Relaxed structures: P63/mmc Cd(0001) on Pm-3m NdHg(110)

8 cells of Cd(0001) on 3 of NdHg(110), with [1-100] along [1-10]; the film is strained by +4.1% and −4.4% in the plane and +0.8% along its normal. The learned potential PET-MAD placed the film on the substrate, for up to three pairs of terminations. DFT then relaxed up to 6 Å on each side of the interface, with the rest of the substrate held and the rest of the film rigid, and the same atoms of each slab alone.

The interface (Cd40Hg15Nd15), relaxed in r2SCAN+rVV10:
70
Lattice="0 5.3741 0 -11.4001 0 0 0 0 38.4" pbc="T T F"
Nd -7.604 5.356 6.513
Nd -3.804 5.356 6.513
Nd -0.004 5.356 6.513
Hg -9.504 2.67 6.758
Hg -5.704 2.67 6.758
Hg -1.904 2.67 6.758
Hg -9.491 5.372 9.209
Hg -5.691 5.372 9.209
Hg -1.891 5.372 9.209
Nd -7.599 2.682 9.493
Nd -3.799 2.682 9.493
Nd 0.001 2.682 9.493
Nd -7.6 0 12.218
Nd -3.8 0 12.218
Nd 0 0 12.218
Hg -9.5 2.687 12.218
Hg -5.7 2.687 12.218
Hg -1.9 2.687 12.218
Nd -3.787 2.701 14.808
Nd -0.009 2.702 14.798
Nd -7.609 2.695 14.874
Hg -9.461 0.015 15.045
Hg -1.912 0.015 15.015
Hg -5.732 0.017 15.059
Hg -9.587 2.711 17.344
Hg -5.629 2.708 17.321
Hg -1.892 2.72 17.346
Nd -11.393 0.029 17.7
Nd -3.816 0.029 17.756
Nd -7.599 5.371 17.925
Cd -0.322 2.718 19.947
Cd -3.225 2.704 20.027
Cd -6.066 2.517 20.136
Cd -8.87 2.565 20.138
Cd -1.781 0.035 20.599
Cd -10.286 5.324 20.767
Cd -4.656 5.287 20.871
Cd -7.469 5.147 21.073
Cd -10.335 2.629 22.935
Cd -4.619 2.639 22.966
Cd -1.773 2.593 23.071
Cd -7.478 2.67 23.167
Cd -0.364 5.283 23.421
Cd -3.174 5.299 23.464
Cd -8.939 0.009 23.566
Cd -6.022 0.018 23.583
Cd -8.9 1.919 26.07
Cd -6.05 1.919 26.07
Cd -3.199 1.919 26.07
Cd -0.349 1.919 26.07
Cd -10.325 4.606 26.07
Cd -7.475 4.606 26.07
Cd -4.625 4.606 26.07
Cd -1.774 4.606 26.07
Cd -8.903 0.021 28.823
Cd -6.053 0.021 28.823
Cd -3.203 0.021 28.823
Cd -0.353 0.021 28.823
Cd -10.328 2.708 28.823
Cd -7.478 2.708 28.823
Cd -4.628 2.708 28.823
Cd -1.778 2.708 28.823
Cd -8.904 1.917 31.648
Cd -6.054 1.917 31.648
Cd -3.204 1.917 31.648
Cd -0.354 1.917 31.648
Cd -10.329 4.604 31.648
Cd -7.479 4.604 31.648
Cd -4.629 4.604 31.648
Cd -1.779 4.604 31.648

The strained slab of P63/mmc Cd(0001) alone (Cd40), relaxed in r2SCAN+rVV10:
40
Lattice="0 5.3741 0 -11.4001 0 0 0 0 25.6" pbc="T T F"
Cd -7.484 0.441 7.215
Cd -4.633 0.431 7.245
Cd -1.782 0.426 7.238
Cd -3.208 3.118 7.231
Cd -0.357 3.116 7.25
Cd -10.333 0.439 7.26
Cd -8.907 3.133 7.255
Cd -6.059 3.122 7.252
Cd -10.324 2.611 10.07
Cd -7.471 2.6 10.06
Cd -4.623 2.637 10.06
Cd -1.778 2.647 10.072
Cd -8.898 5.284 10.065
Cd -6.053 5.309 10.069
Cd -3.198 5.338 10.064
Cd -0.352 5.313 10.075
Cd -8.897 1.879 12.808
Cd -6.046 1.879 12.808
Cd -3.196 1.879 12.808
Cd -0.346 1.879 12.808
Cd -10.322 4.566 12.808
Cd -7.472 4.566 12.808
Cd -4.622 4.566 12.808
Cd -1.772 4.566 12.808
Cd -10.325 2.668 15.56
Cd -7.475 2.668 15.56
Cd -4.625 2.668 15.56
Cd -1.775 2.668 15.56
Cd -8.9 5.355 15.56
Cd -6.05 5.355 15.56
Cd -3.2 5.355 15.56
Cd -0.35 5.355 15.56
Cd -8.901 1.878 18.386
Cd -6.051 1.878 18.386
Cd -3.201 1.878 18.386
Cd -0.351 1.878 18.386
Cd -10.326 4.565 18.386
Cd -7.476 4.565 18.386
Cd -4.626 4.565 18.386
Cd -1.776 4.565 18.386
